Relaxed structures from a DFT study of these cases, among others:
- a bilayer of WSSe (S-W-Se from the bottom) on MoSSe (Se-Mo-S from the bottom) in AbA BaB stacking; sites lettered from the bottom, anions in capitals, strained to a common lattice
- a bilayer of WSSe (S-W-Se from the bottom) on MoSSe (Se-Mo-S from the bottom) in AbA CbC stacking; sites lettered from the bottom, anions in capitals, strained to a common lattice
- a bilayer of WSSe (S-W-Se from the bottom) on MoSSe (Se-Mo-S from the bottom) midway between AbA BaB and AbA CbC stacking; sites lettered from the bottom, anions in capitals, strained to a common lattice
- a bilayer of WSSe (S-W-Se from the bottom) on MoSSe (Se-Mo-S from the bottom) in AbA AcA stacking; sites lettered from the bottom, anions in capitals, strained to a common lattice
- a bilayer of WSSe (S-W-Se from the bottom) on MoSSe (Se-Mo-S from the bottom) sliding from AbA BaB to AbA CbC stacking; sites lettered from the bottom, anions in capitals, strained to a common lattice
- a bilayer of WSSe (S-W-Se from the bottom) on MoSSe (Se-Mo-S from the bottom) with its upper layer shifted 1/6 of the cell's long diagonal from AbA AcA stacking; sites lettered from the bottom, anions in capitals, strained to a common lattice
- a bilayer of WSSe (S-W-Se from the bottom) on MoSSe (Se-Mo-S from the bottom) with its upper layer shifted 5/12 of the cell's long diagonal from AbA AcA stacking; sites lettered from the bottom, anions in capitals, strained to a common lattice
- a bilayer of WSSe (S-W-Se from the bottom) on MoSSe (Se-Mo-S from the bottom) with its upper layer shifted 7/12 of the cell's long diagonal from AbA AcA stacking; sites lettered from the bottom, anions in capitals, strained to a common lattice

They can include metastable forms, forms that only their symmetry keeps from distorting, and reference structures, such as a clean host or a free molecule. Many lattices were held, and may come from another functional.

A free-standing sheet (1 Mo, 2 S, 2 Se and 1 W atoms), relaxed in r2SCAN+rVV10:
6
Lattice="2.8026 -1.6181 0 2.8026 1.6181 0 0 0 24" pbc="T T F"
Se 0 0 6.937
Mo 1.868 0 8.631
S 0 0 10.157
S 0 0 13.83
W 3.737 0 15.362
Se 0 0 17.063

A free-standing sheet (1 Mo, 2 S, 2 Se and 1 W atoms), relaxed in r2SCAN+rVV10 with the layers' lateral shift held:
6
Lattice="2.8026 -1.6181 0 2.8026 1.6181 0 0 0 24" pbc="T T F"
Se 0.003 0 7.056
Mo 1.868 0 8.75
S 5.603 0 10.276
S 0.937 0 13.711
W 4.671 0 15.243
Se 0.932 0 16.944

A free-standing sheet (1 Mo, 2 S, 2 Se and 1 W atoms), relaxed in r2SCAN+rVV10:
6
Lattice="2.8026 -1.6181 0 2.8026 1.6181 0 0 0 24" pbc="T T F"
Se 0 0 7.216
Mo 1.868 0 8.909
S 0 0 10.435
S 1.868 0 13.551
W 0 0 15.084
Se 1.868 0 16.785

A free-standing sheet (1 Mo, 2 S, 2 Se and 1 W atoms), relaxed in r2SCAN+rVV10 with the layers' lateral shift held:
6
Lattice="2.8026 -1.6181 0 2.8026 1.6181 0 0 0 24" pbc="T T F"
Se 5.604 0 7.195
Mo 1.869 0 8.889
S 0.001 0 10.415
S 2.334 0 13.572
W 0.467 0 15.105
Se 2.337 0 16.805

A free-standing sheet (1 Mo, 2 S, 2 Se and 1 W atoms), relaxed in r2SCAN+rVV10 with the layers' lateral shift held:
6
Lattice="2.8026 -1.6181 0 2.8026 1.6181 0 0 0 24" pbc="T T F"
Se 5.605 0 7.169
Mo 1.869 0 8.863
S 0 0 10.388
S 2.802 0 13.598
W 0.934 0 15.13
Se 2.803 0 16.831

A free-standing sheet (1 Mo, 2 S, 2 Se and 1 W atoms), relaxed in r2SCAN+rVV10 with the layers' lateral shift held:
6
Lattice="2.8026 -1.6181 0 2.8026 1.6181 0 0 0 24" pbc="T T F"
Se 0.001 0 7.187
Mo 1.869 0 8.882
S 5.604 0 10.406
S 3.271 0 13.58
W 1.401 0 15.112
Se 3.269 0 16.813

A free-standing sheet (1 Mo, 2 S, 2 Se and 1 W atoms), relaxed in r2SCAN+rVV10:
6
Lattice="2.8026 -1.6181 0 2.8026 1.6181 0 0 0 24" pbc="T T F"
Se 0 0 7.211
Mo 1.868 0 8.906
S 0 0 10.43
S 3.737 0 13.557
W 1.868 0 15.088
Se 3.737 0 16.789

A free-standing sheet (1 Mo, 2 S, 2 Se and 1 W atoms), relaxed in r2SCAN+rVV10 with the layers' lateral shift held:
6
Lattice="2.8026 -1.6181 0 2.8026 1.6181 0 0 0 24" pbc="T T F"
Se 5.603 0 7.05
Mo 1.868 0 8.745
S 0.002 0 10.27
S 4.669 0 13.717
W 2.803 0 15.249
Se 4.673 0 16.95

A free-standing sheet (1 Mo, 2 S, 2 Se and 1 W atoms), relaxed in rev-vdW-DF2:
6
Lattice="2.7979 -1.6154 0 2.7979 1.6154 0 0 0 24" pbc="T T F"
Se 0 0 6.945
Mo 1.865 0 8.656
S 0 0 10.193
S 0 0 13.788
W 3.731 0 15.335
Se 0 0 17.056

A free-standing sheet (1 Mo, 2 S, 2 Se and 1 W atoms), relaxed in rev-vdW-DF2 with the layers' lateral shift held:
6
Lattice="2.7979 -1.6154 0 2.7979 1.6154 0 0 0 24" pbc="T T F"
Se 0.003 0 7.062
Mo 1.865 0 8.774
S 5.593 0 10.31
S 0.935 0 13.67
W 4.663 0 15.217
Se 0.93 0 16.938

A free-standing sheet (1 Mo, 2 S, 2 Se and 1 W atoms), relaxed in rev-vdW-DF2:
6
Lattice="2.7979 -1.6154 0 2.7979 1.6154 0 0 0 24" pbc="T T F"
Se 0 0 7.224
Mo 1.865 0 8.936
S 0 0 10.473
S 1.865 0 13.508
W 0 0 15.055
Se 1.865 0 16.776

A free-standing sheet (1 Mo, 2 S, 2 Se and 1 W atoms), relaxed in rev-vdW-DF2 with the layers' lateral shift held:
6
Lattice="2.7979 -1.6154 0 2.7979 1.6154 0 0 0 24" pbc="T T F"
Se 5.594 0 7.198
Mo 1.866 0 8.909
S 0.001 0 10.446
S 2.33 0 13.534
W 0.466 0 15.082
Se 2.333 0 16.802

A free-standing sheet (1 Mo, 2 S, 2 Se and 1 W atoms), relaxed in rev-vdW-DF2 with the layers' lateral shift held:
6
Lattice="2.7979 -1.6154 0 2.7979 1.6154 0 0 0 24" pbc="T T F"
Se 5.595 0 7.175
Mo 1.866 0 8.886
S 0 0 10.423
S 2.798 0 13.558
W 0.932 0 15.104
Se 2.799 0 16.825

A free-standing sheet (1 Mo, 2 S, 2 Se and 1 W atoms), relaxed in rev-vdW-DF2 with the layers' lateral shift held:
6
Lattice="2.7979 -1.6154 0 2.7979 1.6154 0 0 0 24" pbc="T T F"
Se 0.001 0 7.195
Mo 1.866 0 8.907
S 5.595 0 10.443
S 3.265 0 13.538
W 1.399 0 15.084
Se 3.264 0 16.805

A free-standing sheet (1 Mo, 2 S, 2 Se and 1 W atoms), relaxed in rev-vdW-DF2:
6
Lattice="2.7979 -1.6154 0 2.7979 1.6154 0 0 0 24" pbc="T T F"
Se 0 0 7.226
Mo 1.865 0 8.938
S 0 0 10.474
S 3.731 0 13.507
W 1.865 0 15.052
Se 3.731 0 16.774

A free-standing sheet (1 Mo, 2 S, 2 Se and 1 W atoms), relaxed in rev-vdW-DF2 with the layers' lateral shift held:
6
Lattice="2.7979 -1.6154 0 2.7979 1.6154 0 0 0 24" pbc="T T F"
Se 5.594 0 7.057
Mo 1.865 0 8.768
S 0.002 0 10.305
S 4.661 0 13.676
W 2.798 0 15.222
Se 4.665 0 16.943

A free-standing sheet (1 Mo, 2 S, 2 Se and 1 W atoms), relaxed in optB86b-vdW:
6
Lattice="2.796 -1.6143 0 2.796 1.6143 0 0 0 24" pbc="T T F"
Se 0 0 6.94
Mo 1.864 0 8.652
S 0 0 10.19
S 0 0 13.791
W 3.728 0 15.338
Se 0 0 17.06

A free-standing sheet (1 Mo, 2 S, 2 Se and 1 W atoms), relaxed in optB86b-vdW with the layers' lateral shift held:
6
Lattice="2.796 -1.6143 0 2.796 1.6143 0 0 0 24" pbc="T T F"
Se 0.003 0 7.055
Mo 1.864 0 8.767
S 5.589 0 10.305
S 0.934 0 13.676
W 4.66 0 15.223
Se 0.929 0 16.945

A free-standing sheet (1 Mo, 2 S, 2 Se and 1 W atoms), relaxed in optB86b-vdW:
6
Lattice="2.796 -1.6143 0 2.796 1.6143 0 0 0 24" pbc="T T F"
Se 0 0 7.214
Mo 1.864 0 8.926
S 0 0 10.464
S 1.864 0 13.516
W 0 0 15.064
Se 1.864 0 16.786

A free-standing sheet (1 Mo, 2 S, 2 Se and 1 W atoms), relaxed in optB86b-vdW with the layers' lateral shift held:
6
Lattice="2.796 -1.6143 0 2.796 1.6143 0 0 0 24" pbc="T T F"
Se 5.59 0 7.189
Mo 1.864 0 8.9
S 0.001 0 10.438
S 2.329 0 13.542
W 0.466 0 15.09
Se 2.331 0 16.812

A free-standing sheet (1 Mo, 2 S, 2 Se and 1 W atoms), relaxed in optB86b-vdW with the layers' lateral shift held:
6
Lattice="2.796 -1.6143 0 2.796 1.6143 0 0 0 24" pbc="T T F"
Se 5.591 0 7.164
Mo 1.864 0 8.876
S 0 0 10.414
S 2.796 0 13.567
W 0.932 0 15.114
Se 2.797 0 16.836

A free-standing sheet (1 Mo, 2 S, 2 Se and 1 W atoms), relaxed in optB86b-vdW with the layers' lateral shift held:
6
Lattice="2.796 -1.6143 0 2.796 1.6143 0 0 0 24" pbc="T T F"
Se 0.001 0 7.183
Mo 1.864 0 8.896
S 5.591 0 10.433
S 3.263 0 13.548
W 1.398 0 15.095
Se 3.261 0 16.817

A free-standing sheet (1 Mo, 2 S, 2 Se and 1 W atoms), relaxed in optB86b-vdW:
6
Lattice="2.796 -1.6143 0 2.796 1.6143 0 0 0 24" pbc="T T F"
Se 0 0 7.213
Mo 1.864 0 8.926
S 0 0 10.462
S 3.728 0 13.518
W 1.864 0 15.065
Se 3.728 0 16.787

A free-standing sheet (1 Mo, 2 S, 2 Se and 1 W atoms), relaxed in optB86b-vdW with the layers' lateral shift held:
6
Lattice="2.796 -1.6143 0 2.796 1.6143 0 0 0 24" pbc="T T F"
Se 5.59 0 7.048
Mo 1.864 0 8.76
S 0.002 0 10.298
S 4.658 0 13.683
W 2.796 0 15.23
Se 4.662 0 16.952

A free-standing sheet (1 Mo, 2 S, 2 Se and 1 W atoms), relaxed in LDA:
6
Lattice="2.7595 -1.5932 0 2.7595 1.5932 0 0 0 24" pbc="T T F"
Se 0 0 6.975
Mo 1.84 0 8.669
S 0 0 10.191
S 0 0 13.786
W 3.679 0 15.319
Se 0 0 17.025

A free-standing sheet (1 Mo, 2 S, 2 Se and 1 W atoms), relaxed in LDA with the layers' lateral shift held:
6
Lattice="2.7595 -1.5932 0 2.7595 1.5932 0 0 0 24" pbc="T T F"
Se 0.002 0 7.11
Mo 1.839 0 8.805
S 5.517 0 10.327
S 0.922 0 13.65
W 4.599 0 15.184
Se 0.918 0 16.89

A free-standing sheet (1 Mo, 2 S, 2 Se and 1 W atoms), relaxed in LDA:
6
Lattice="2.7595 -1.5932 0 2.7595 1.5932 0 0 0 24" pbc="T T F"
Se 0 0 7.308
Mo 1.84 0 9.002
S 0 0 10.525
S 1.84 0 13.452
W 0 0 14.987
Se 1.84 0 16.692

A free-standing sheet (1 Mo, 2 S, 2 Se and 1 W atoms), relaxed in LDA with the layers' lateral shift held:
6
Lattice="2.7595 -1.5932 0 2.7595 1.5932 0 0 0 24" pbc="T T F"
Se 5.517 0 7.278
Mo 1.84 0 8.972
S 0.001 0 10.495
S 2.298 0 13.482
W 0.459 0 15.017
Se 2.301 0 16.722

A free-standing sheet (1 Mo, 2 S, 2 Se and 1 W atoms), relaxed in LDA with the layers' lateral shift held:
6
Lattice="2.7595 -1.5932 0 2.7595 1.5932 0 0 0 24" pbc="T T F"
Se 5.518 0 7.247
Mo 1.84 0 8.942
S 0.001 0 10.464
S 2.759 0 13.513
W 0.919 0 15.046
Se 2.76 0 16.753

A free-standing sheet (1 Mo, 2 S, 2 Se and 1 W atoms), relaxed in LDA with the layers' lateral shift held:
6
Lattice="2.7595 -1.5932 0 2.7595 1.5932 0 0 0 24" pbc="T T F"
Se 0 0 7.267
Mo 1.84 0 8.962
S 5.518 0 10.484
S 3.22 0 13.493
W 1.379 0 15.026
Se 3.219 0 16.733

A free-standing sheet (1 Mo, 2 S, 2 Se and 1 W atoms), relaxed in LDA:
6
Lattice="2.7595 -1.5932 0 2.7595 1.5932 0 0 0 24" pbc="T T F"
Se 0 0 7.31
Mo 1.84 0 9.006
S 0 0 10.527
S 3.679 0 13.45
W 1.84 0 14.983
Se 3.679 0 16.69

A free-standing sheet (1 Mo, 2 S, 2 Se and 1 W atoms), relaxed in LDA with the layers' lateral shift held:
6
Lattice="2.7595 -1.5932 0 2.7595 1.5932 0 0 0 24" pbc="T T F"
Se 5.517 0 7.098
Mo 1.84 0 8.793
S 0.001 0 10.314
S 4.598 0 13.663
W 2.759 0 15.196
Se 4.6 0 16.902

A free-standing sheet (1 Mo, 2 S, 2 Se and 1 W atoms), relaxed in r2SCAN+rVV10 with the layers' lateral shift held:
6
Lattice="2.8026 -1.6181 0 2.8026 1.6181 0 0 0 24" pbc="T T F"
Se 2.802 1.615 7.12
Mo 1.869 0 8.814
S 2.803 -1.614 10.339
S 2.802 0.401 13.647
W 0.934 0.405 15.18
Se 2.803 0.408 16.88
